Relaxed structures: Fd-3m YNi2(100) on R-3m CaCN2(01-12)

3 cells of YNi2(100) on 4 of CaCN2(01-12), with [001] along [2-1-10]; the film is strained by +3.3% and +1.0% in the plane and −1.9% along its normal. The learned potential PET-MAD placed the film on the substrate, for up to three pairs of terminations. DFT then relaxed up to 6 Å on each side of the interface, with the rest of the substrate held and the rest of the film rigid, and the same atoms of each slab alone.

The interface (28 C, 28 Ca, 56 N, 42 Ni and 21 Y atoms), relaxed in r2SCAN+rVV10:
175
Lattice="-7.3338 0 0 -3.6669 -10.7578 0 0 0 44.8" pbc="T T F"
N -9.165 -9.076 6.646
N -5.499 -9.076 6.646
N -5.499 -3.697 6.646
N -1.832 -3.697 6.646
C -9.165 -10.236 7.01
C -5.498 -10.236 7.01
C -5.498 -4.857 7.01
C -1.831 -4.857 7.01
Ca -7.33 -7.609 7.088
Ca -3.663 -7.609 7.088
Ca -7.33 -2.231 7.088
Ca -3.663 -2.231 7.088
N -9.164 -6.033 7.401
N -5.497 -6.033 7.401
N -5.497 -0.655 7.401
N -1.83 -0.655 7.401
N -7.334 -7.792 9.488
N -3.667 -7.792 9.488
N -7.334 -2.413 9.488
N -3.667 -2.413 9.488
C -7.334 -8.927 9.948
C -3.667 -8.927 9.948
Ca -9.165 -6.234 9.907
Ca -5.499 -6.234 9.907
C -7.334 -3.548 9.948
C -3.667 -3.548 9.948
Ca -5.499 -0.855 9.907
Ca -1.832 -0.855 9.907
N -7.333 -10.062 10.41
N -3.666 -10.062 10.41
N -7.333 -4.683 10.41
N -3.666 -4.683 10.41
N -9.167 -6.558 12.368
N -5.5 -6.558 12.368
N -5.5 -1.179 12.368
N -1.833 -1.179 12.368
Ca -7.334 -10.378 12.852
Ca -3.667 -10.378 12.852
C -9.167 -7.689 12.852
C -5.5 -7.689 12.852
Ca -7.334 -5 12.852
Ca -3.667 -5 12.852
C -5.5 -2.31 12.852
C -1.833 -2.31 12.852
N -9.167 -8.82 13.336
N -5.5 -8.82 13.336
N -5.5 -3.441 13.336
N -1.833 -3.441 13.336
N -7.334 -10.687 15.287
N -3.667 -10.687 15.287
N -7.334 -5.308 15.287
N -3.667 -5.308 15.287
Ca -9.167 -9.129 15.771
Ca -5.5 -9.129 15.771
C -7.334 -6.439 15.771
C -3.667 -6.439 15.771
Ca -5.5 -3.75 15.771
Ca -1.833 -3.75 15.771
C -7.334 -1.06 15.771
C -3.667 -1.06 15.771
N -7.334 -7.57 16.256
N -3.667 -7.57 16.256
N -7.334 -2.191 16.256
N -3.667 -2.191 16.256
N -9.167 -9.437 18.206
N -5.5 -9.437 18.206
N -5.5 -4.058 18.206
N -1.833 -4.058 18.206
C -9.167 -10.568 18.691
C -5.5 -10.568 18.691
Ca -7.334 -7.879 18.691
Ca -3.667 -7.879 18.691
C -5.5 -5.189 18.691
C -1.834 -5.189 18.691
Ca -7.334 -2.5 18.691
Ca -3.667 -2.5 18.691
N -9.167 -6.32 19.175
N -5.5 -6.32 19.175
N -5.5 -0.941 19.175
N -1.833 -0.941 19.175
N -7.291 -8.183 21.115
N -3.667 -8.184 21.13
N -7.361 -2.839 21.127
N -3.683 -2.819 21.115
C -7.337 -9.31 21.599
C -3.672 -9.311 21.62
Ca -9.133 -6.655 21.623
Ca -5.487 -6.607 21.635
C -7.345 -3.953 21.649
C -3.648 -3.953 21.585
Ca -5.529 -1.266 21.608
Ca -1.853 -1.229 21.556
N -7.381 -10.438 22.081
N -3.679 -10.438 22.109
N -3.616 -5.089 22.051
N -7.326 -5.067 22.168
N -1.907 -1.546 23.898
N -9.101 -7.124 24.019
N -5.534 -1.56 24.011
N -5.48 -6.918 24.142
C -5.441 -2.707 24.449
C -1.827 -2.668 24.371
C -5.562 -8.08 24.54
Ca -3.562 -5.418 24.485
Ca -3.702 -0.043 24.485
Ca -7.295 -5.351 24.643
Ca -0.098 -0.034 24.557
C -9.129 -8.152 24.694
N -5.341 -3.855 24.878
N -1.763 -3.788 24.875
N -5.635 -9.219 24.993
N -9.178 -9.237 25.309
Ni -6.218 -9.676 26.895
Ni -8.407 -7.801 26.936
Ni -4.89 -4.178 26.855
Ni -6.529 -2.35 27.104
Ni -2.858 -6.028 27.16
Ni -0.942 -0.714 27.175
Y -1.958 -3.353 27.26
Y -5.489 -6.987 27.41
Y -9.258 -10.425 27.508
Ni -8.21 -6.057 28.523
Ni -2.823 -7.847 28.648
Ni -6.519 -4.283 28.586
Ni -4.614 -2.449 28.583
Ni -2.904 -0.631 28.56
Ni -4.613 -9.622 28.663
Y -7.36 -8.701 29.36
Y -3.745 -5.083 29.373
Y -7.429 -1.63 29.435
Ni -10.129 -9.629 30.303
Ni -4.651 -7.824 30.284
Ni -6.465 -6.041 30.271
Ni -8.34 -4.286 30.256
Ni -2.82 -2.441 30.262
Ni -4.66 -0.663 30.285
Y -5.579 -10.527 31.146
Y -9.231 -6.927 31.131
Y -5.56 -3.358 31.156
Ni -8.317 -9.63 32.009
Ni -6.483 -7.837 32.011
Ni -4.65 -6.044 32.009
Ni -2.816 -4.252 32.011
Ni -0.983 -2.459 32.009
Ni -6.483 -0.666 32.011
Y -3.732 -8.733 32.88
Y -7.399 -5.147 32.88
Y -3.732 -1.561 32.88
Ni -6.481 -9.632 33.742
Ni -8.316 -7.833 33.742
Ni -2.815 -6.046 33.742
Ni -4.649 -4.247 33.742
Ni -6.481 -2.46 33.742
Ni -0.982 -0.662 33.742
Y -9.232 -10.527 34.587
Y -5.565 -6.941 34.587
Y -1.898 -3.355 34.587
Ni -4.679 -9.654 35.519
Ni -2.787 -7.814 35.516
Ni -8.346 -6.068 35.519
Ni -6.454 -4.228 35.516
Ni -4.679 -2.482 35.519
Ni -2.787 -0.642 35.516
Y -7.398 -8.736 36.284
Y -3.731 -5.15 36.284
Y -7.398 -1.564 36.284
Ni -10.143 -9.65 37.099
Ni -4.651 -7.813 37.103
Ni -6.476 -6.064 37.099
Ni -8.318 -4.227 37.103
Ni -2.809 -2.478 37.099
Ni -4.651 -0.641 37.103
Y -5.566 -10.531 38.108
Y -9.233 -6.945 38.108
Y -5.566 -3.36 38.108

The strained slab of Fd-3m YNi2(100) alone (42 Ni and 21 Y atoms), relaxed in r2SCAN+rVV10:
63
Lattice="-7.3338 0 0 -3.6669 -10.7578 0 0 0 25.6" pbc="T T F"
Ni -6.474 -9.701 7.286
Ni -8.311 -7.934 7.287
Ni -2.807 -6.115 7.286
Ni -4.644 -4.348 7.287
Ni -6.474 -2.529 7.286
Ni -0.977 -0.762 7.287
Y -9.226 -10.61 7.571
Y -5.559 -7.024 7.571
Y -1.892 -3.438 7.571
Ni -4.613 -9.688 8.8
Ni -2.838 -7.946 8.8
Ni -8.28 -6.103 8.8
Ni -6.505 -4.36 8.8
Ni -4.613 -2.517 8.8
Ni -2.838 -0.774 8.8
Y -7.392 -8.817 9.593
Y -3.725 -5.231 9.593
Y -7.392 -1.645 9.593
Ni -10.143 -9.711 10.473
Ni -4.642 -7.924 10.473
Ni -6.476 -6.125 10.473
Ni -8.309 -4.338 10.473
Ni -2.809 -2.539 10.473
Ni -4.642 -0.752 10.473
Y -5.558 -10.61 11.354
Y -9.225 -7.024 11.354
Y -5.558 -3.438 11.354
Ni -8.309 -9.714 12.211
Ni -6.475 -7.921 12.213
Ni -4.643 -6.128 12.211
Ni -2.808 -4.335 12.213
Ni -0.976 -2.542 12.211
Ni -6.475 -0.749 12.213
Y -3.725 -8.817 13.082
Y -7.392 -5.231 13.082
Y -3.725 -1.645 13.082
Ni -6.474 -9.715 13.944
Ni -8.308 -7.917 13.944
Ni -2.807 -6.129 13.944
Ni -4.642 -4.331 13.944
Ni -6.474 -2.543 13.944
Ni -0.975 -0.745 13.944
Y -9.224 -10.61 14.789
Y -5.557 -7.024 14.789
Y -1.891 -3.438 14.789
Ni -4.672 -9.737 15.721
Ni -2.78 -7.898 15.719
Ni -8.338 -6.151 15.721
Ni -6.446 -4.312 15.719
Ni -4.672 -2.565 15.721
Ni -2.78 -0.726 15.719
Y -7.39 -8.819 16.486
Y -3.723 -5.233 16.486
Y -7.39 -1.647 16.486
Ni -10.136 -9.733 17.302
Ni -4.643 -7.896 17.305
Ni -6.469 -6.147 17.302
Ni -8.31 -4.311 17.305
Ni -2.802 -2.561 17.302
Ni -4.643 -0.725 17.305
Y -5.558 -10.615 18.311
Y -9.225 -7.029 18.311
Y -5.558 -3.443 18.311

The interface (28 C, 28 Ca, 56 N, 42 Ni and 21 Y atoms), relaxed in r2SCAN+rVV10:
175
Lattice="-7.3338 0 0 -3.6669 -10.7578 0 0 0 44.8" pbc="T T F"
N -9.165 -9.076 6.516
N -5.499 -9.076 6.516
N -5.499 -3.697 6.516
N -1.832 -3.697 6.516
C -9.165 -10.236 6.88
C -5.498 -10.236 6.88
C -5.498 -4.857 6.88
C -1.831 -4.857 6.88
Ca -7.33 -7.609 6.958
Ca -3.663 -7.609 6.958
Ca -7.33 -2.231 6.958
Ca -3.663 -2.231 6.958
N -9.164 -6.033 7.271
N -5.497 -6.033 7.271
N -5.497 -0.655 7.271
N -1.83 -0.655 7.271
N -7.334 -7.792 9.358
N -3.667 -7.792 9.358
N -7.334 -2.413 9.358
N -3.667 -2.413 9.358
C -7.334 -8.927 9.818
C -3.667 -8.927 9.818
Ca -9.165 -6.234 9.777
Ca -5.499 -6.234 9.777
C -7.334 -3.548 9.818
C -3.667 -3.548 9.818
Ca -5.499 -0.855 9.777
Ca -1.832 -0.855 9.777
N -7.333 -10.062 10.28
N -3.666 -10.062 10.28
N -7.333 -4.683 10.28
N -3.666 -4.683 10.28
N -9.167 -6.558 12.238
N -5.5 -6.558 12.238
N -5.5 -1.179 12.238
N -1.833 -1.179 12.238
Ca -7.334 -10.378 12.722
Ca -3.667 -10.378 12.722
C -9.167 -7.689 12.722
C -5.5 -7.689 12.722
Ca -7.334 -5 12.722
Ca -3.667 -5 12.722
C -5.5 -2.31 12.722
C -1.833 -2.31 12.722
N -9.167 -8.82 13.206
N -5.5 -8.82 13.206
N -5.5 -3.441 13.206
N -1.833 -3.441 13.206
N -7.334 -10.687 15.157
N -3.667 -10.687 15.157
N -7.334 -5.308 15.157
N -3.667 -5.308 15.157
Ca -9.167 -9.129 15.641
Ca -5.5 -9.129 15.641
C -7.334 -6.439 15.641
C -3.667 -6.439 15.641
Ca -5.5 -3.75 15.641
Ca -1.833 -3.75 15.641
C -7.334 -1.06 15.641
C -3.667 -1.06 15.641
N -7.334 -7.57 16.125
N -3.667 -7.57 16.125
N -7.334 -2.191 16.125
N -3.667 -2.191 16.125
N -9.167 -9.437 18.076
N -5.5 -9.437 18.076
N -5.5 -4.058 18.076
N -1.833 -4.058 18.076
C -9.167 -10.568 18.561
C -5.5 -10.568 18.561
Ca -7.334 -7.879 18.561
Ca -3.667 -7.879 18.561
C -5.5 -5.189 18.561
C -1.834 -5.189 18.561
Ca -7.334 -2.5 18.561
Ca -3.667 -2.5 18.561
N -9.167 -6.32 19.045
N -5.5 -6.32 19.045
N -5.5 -0.941 19.045
N -1.833 -0.941 19.045
N -7.34 -8.181 21.01
N -3.631 -8.176 21.017
N -7.334 -2.756 20.991
N -3.683 -2.753 20.995
Ca -9.143 -6.551 21.419
C -7.301 -3.908 21.422
C -3.685 -3.911 21.407
Ca -5.511 -1.194 21.45
C -7.325 -9.319 21.47
C -3.674 -9.315 21.472
Ca -5.489 -6.627 21.495
Ca -1.84 -1.265 21.479
N -3.686 -5.059 21.827
N -7.317 -10.456 21.935
N -3.707 -10.454 21.933
N -7.271 -5.049 21.86
N -9.121 -6.633 23.848
N -1.803 -3.536 23.924
N -5.524 -1.318 23.875
N -5.479 -6.586 23.955
C -9.163 -7.786 24.232
C -5.504 -7.806 24.16
N -5.528 -9.01 24.319
Ca -3.608 -5.114 24.286
C -5.487 -2.442 24.338
C -1.83 -2.4 24.325
Ca -7.393 -10.448 24.395
Ca -3.662 -10.45 24.39
Ca -7.33 -5.101 24.353
N -9.204 -8.924 24.696
N -1.857 -1.205 24.689
N -5.451 -3.592 24.79
Y -9.326 -8.201 27.004
Y -5.314 -3.734 27.131
Y -1.85 -1.005 27.084
Ni -10.068 -10.615 28.041
Ni -8.117 -4.991 28.05
Ni -4.496 -8.702 28.056
Ni -6.31 -6.854 28.078
Ni -2.657 -3.359 28.121
Ni -4.487 -1.351 28.112
Y -3.577 -5.983 28.763
Y -7.148 -9.538 28.877
Y -7.261 -2.386 29.116
Ni -8.201 -6.875 29.608
Ni -4.534 -10.48 29.699
Ni -9.963 -8.693 29.699
Ni -6.286 -5.049 29.671
Ni -4.507 -3.252 29.772
Ni -2.644 -1.498 29.769
Y -5.37 -7.716 30.591
Y -1.792 -4.247 30.636
Y -5.361 -0.525 30.643
Ni -8.145 -8.629 31.445
Ni -2.655 -6.886 31.432
Ni -4.49 -5.075 31.445
Ni -6.314 -10.434 31.473
Ni -6.312 -3.3 31.52
Ni -0.837 -1.47 31.526
Y -7.234 -5.979 32.344
Y -3.589 -9.546 32.353
Y -3.571 -2.38 32.366
Ni -8.156 -10.449 33.198
Ni -6.324 -8.656 33.195
Ni -4.489 -6.863 33.198
Ni -2.657 -5.07 33.195
Ni -8.156 -3.277 33.198
Ni -6.324 -1.484 33.195
Y -9.072 -7.76 34.077
Y -5.405 -4.175 34.077
Y -1.738 -0.589 34.077
Ni -9.973 -10.463 34.937
Ni -4.505 -8.641 34.937
Ni -6.306 -6.878 34.937
Ni -8.171 -5.055 34.937
Ni -2.639 -3.292 34.937
Ni -4.504 -1.469 34.937
Y -7.239 -9.554 35.796
Y -3.572 -5.968 35.796
Y -7.239 -2.382 35.796
Ni -4.471 -10.43 36.599
Ni -10.009 -8.676 36.601
Ni -8.138 -6.844 36.599
Ni -6.342 -5.09 36.601
Ni -4.471 -3.258 36.599
Ni -2.675 -1.504 36.601
Y -5.408 -7.762 37.787
Y -1.741 -4.176 37.787
Y -5.408 -0.59 37.787
Ni -6.349 -10.417 38.119
Ni -8.131 -8.686 38.119
Ni -2.683 -6.832 38.119
Ni -4.464 -5.1 38.119
Ni -6.349 -3.246 38.119
Ni -0.797 -1.514 38.119

The strained slab of Fd-3m YNi2(100) alone (42 Ni and 21 Y atoms), relaxed in r2SCAN+rVV10:
63
Lattice="-7.3338 0 0 -3.6669 -10.7578 0 0 0 25.6" pbc="T T F"
Y -4.149 -2.215 6.703
Y -5.308 -10.727 7.914
Y -9.536 -7.515 7.929
Ni -2.737 -2.73 8.697
Ni -10.141 -10.124 8.807
Ni -4.708 -8.203 8.837
Ni -6.694 -6.678 8.829
Ni -8.617 -4.864 8.776
Ni -4.601 -0.985 8.782
Y -4.323 -5.077 8.965
Y -7.071 -2.53 8.992
Y -7.478 -9.199 9.744
Ni -8.48 -6.559 10.422
Ni -6.646 -4.774 10.408
Ni -4.68 -2.845 10.423
Ni -2.778 -1.053 10.402
Ni -4.727 -10.08 10.467
Ni -2.859 -8.299 10.467
Y -2.004 -3.845 11.138
Y -5.481 -7.269 11.215
Y -5.837 -0.345 11.24
Ni -4.71 -4.675 12.097
Ni -6.596 -2.948 12.092
Ni -1.078 -1.15 12.136
Ni -6.564 -10.087 12.191
Ni -8.398 -8.288 12.201
Ni -2.875 -6.493 12.153
Y -3.825 -9.179 13.034
Y -7.483 -5.605 13.004
Y -3.799 -2.011 12.982
Ni -8.395 -10.087 13.857
Ni -6.562 -8.294 13.854
Ni -4.728 -6.501 13.857
Ni -2.895 -4.708 13.854
Ni -1.061 -2.915 13.857
Ni -6.562 -1.122 13.854
Y -9.311 -7.398 14.736
Y -5.644 -3.812 14.736
Y -1.977 -0.226 14.736
Ni -10.212 -10.101 15.596
Ni -4.743 -8.278 15.596
Ni -6.545 -6.515 15.596
Ni -8.41 -4.692 15.596
Ni -2.878 -2.929 15.596
Ni -4.743 -1.106 15.596
Y -7.478 -9.192 16.455
Y -3.811 -5.606 16.455
Y -7.478 -2.02 16.455
Ni -4.71 -10.068 17.258
Ni -2.914 -8.313 17.26
Ni -8.377 -6.482 17.258
Ni -6.58 -4.727 17.26
Ni -4.71 -2.896 17.258
Ni -2.914 -1.141 17.26
Y -5.646 -7.399 18.446
Y -1.98 -3.813 18.446
Y -5.646 -0.227 18.446
Ni -6.588 -10.055 18.778
Ni -8.37 -8.323 18.778
Ni -2.921 -6.469 18.778
Ni -4.703 -4.737 18.778
Ni -6.588 -2.883 18.778
Ni -1.036 -1.151 18.778
